Relaxed structures: AlOCl on Mo0.5W0.5S2

In the stack, the two sheets are strained by up to about 3% to share a cell.

The stack (Al26Cl26Mo8O26S32W8), relaxed in r2SCAN+rVV10:
126
Lattice="11.1358 0 0 0.0118 12.8766 0 0 0 25.4964" pbc="T T F"
S 3.714 0.003 7.017
S 0.931 1.615 7.016
S 6.495 1.606 7.014
S 3.712 3.213 7.013
S 9.285 3.224 7.017
S 0.93 4.823 7.013
S 6.502 4.832 7.017
S 3.721 6.441 7.014
S 9.283 6.435 7.014
S 6.502 8.046 7.016
S 0.937 8.051 7.013
S 3.719 9.654 7.014
S 9.289 9.661 7.016
S 0.937 11.264 7.011
S 6.507 11.269 7.018
S 9.289 12.874 7.012
W 5.572 0.006 8.562
W 2.789 1.614 8.561
Mo 8.35 1.606 8.559
W 0.006 3.226 8.561
Mo 5.568 3.213 8.56
Mo 2.786 4.821 8.557
W 8.359 4.837 8.562
W 5.578 6.445 8.561
Mo 11.139 6.432 8.558
Mo 8.356 8.043 8.563
W 2.796 8.054 8.556
W 0.013 9.665 8.555
Mo 5.573 9.652 8.564
Mo 2.791 11.261 8.56
W 8.366 11.275 8.56
Mo 11.144 12.873 8.557
S 3.714 0.002 10.108
S 9.278 0.001 10.102
S 0.93 1.614 10.105
S 6.496 1.606 10.107
S 3.714 3.212 10.104
S 9.283 3.226 10.105
S 0.934 4.824 10.104
S 6.5 4.832 10.106
S 3.717 6.438 10.1
S 9.286 6.436 10.11
S 6.5 8.045 10.113
S 0.939 8.052 10.094
S 3.714 9.651 10.108
S 9.295 9.664 10.101
S 0.933 11.264 10.1
S 6.509 11.27 10.109
Cl 5.877 0.17 13.486
Cl 2.455 1.163 13.488
Cl 10.163 2.146 13.488
Cl 6.737 3.142 13.486
Cl 3.309 4.139 13.491
Cl 11.017 5.123 13.491
Cl 7.595 6.112 13.487
Cl 4.173 7.109 13.493
Cl 0.742 8.095 13.501
Cl 8.452 9.08 13.491
Cl 5.034 10.076 13.488
Cl 1.61 11.065 13.495
Cl 9.316 12.049 13.493
Al 9.733 0.664 15.167
Al 6.308 1.656 15.163
Al 2.882 2.647 15.166
Al 10.592 3.636 15.165
Al 7.167 4.628 15.165
Al 3.741 5.618 15.168
Al 0.315 6.607 15.17
Al 8.026 7.598 15.166
Al 4.601 8.59 15.167
Al 1.176 9.58 15.171
Al 8.885 10.568 15.168
Al 5.46 11.56 15.165
Al 2.035 12.552 15.166
O 0.311 0.169 15.608
O 8.02 1.16 15.607
O 4.595 2.152 15.608
O 1.169 3.142 15.608
O 8.88 4.132 15.608
O 5.454 5.122 15.608
O 2.028 6.113 15.609
O 9.739 7.104 15.61
O 6.313 8.094 15.608
O 2.888 9.084 15.61
O 10.598 10.075 15.609
O 7.173 11.066 15.609
O 3.748 12.056 15.609
O 5.878 0.17 16.393
O 2.453 1.161 16.393
O 10.163 2.151 16.393
O 6.738 3.141 16.392
O 3.312 4.132 16.394
O 11.022 5.123 16.394
O 7.597 6.113 16.393
O 4.171 7.102 16.395
O 0.746 8.094 16.397
O 8.456 9.085 16.394
O 5.03 10.074 16.393
O 1.605 11.066 16.395
O 9.315 12.056 16.394
Al 4.166 0.666 16.836
Al 0.74 1.656 16.837
Al 8.45 2.646 16.836
Al 5.025 3.636 16.836
Al 1.599 4.628 16.837
Al 9.309 5.617 16.837
Al 5.883 6.607 16.836
Al 2.459 7.6 16.837
Al 10.168 8.588 16.837
Al 6.743 9.58 16.836
Al 3.317 10.571 16.838
Al 11.028 11.56 16.837
Al 7.602 12.552 16.836
Cl 0.31 0.17 18.511
Cl 8.021 1.16 18.512
Cl 4.595 2.151 18.512
Cl 1.169 3.141 18.511
Cl 8.879 4.131 18.512
Cl 5.454 5.123 18.512
Cl 2.029 6.113 18.512
Cl 9.741 7.101 18.512
Cl 6.313 8.094 18.51
Cl 2.887 9.087 18.512
Cl 10.597 10.075 18.512
Cl 7.173 11.065 18.512
Cl 3.746 12.057 18.513
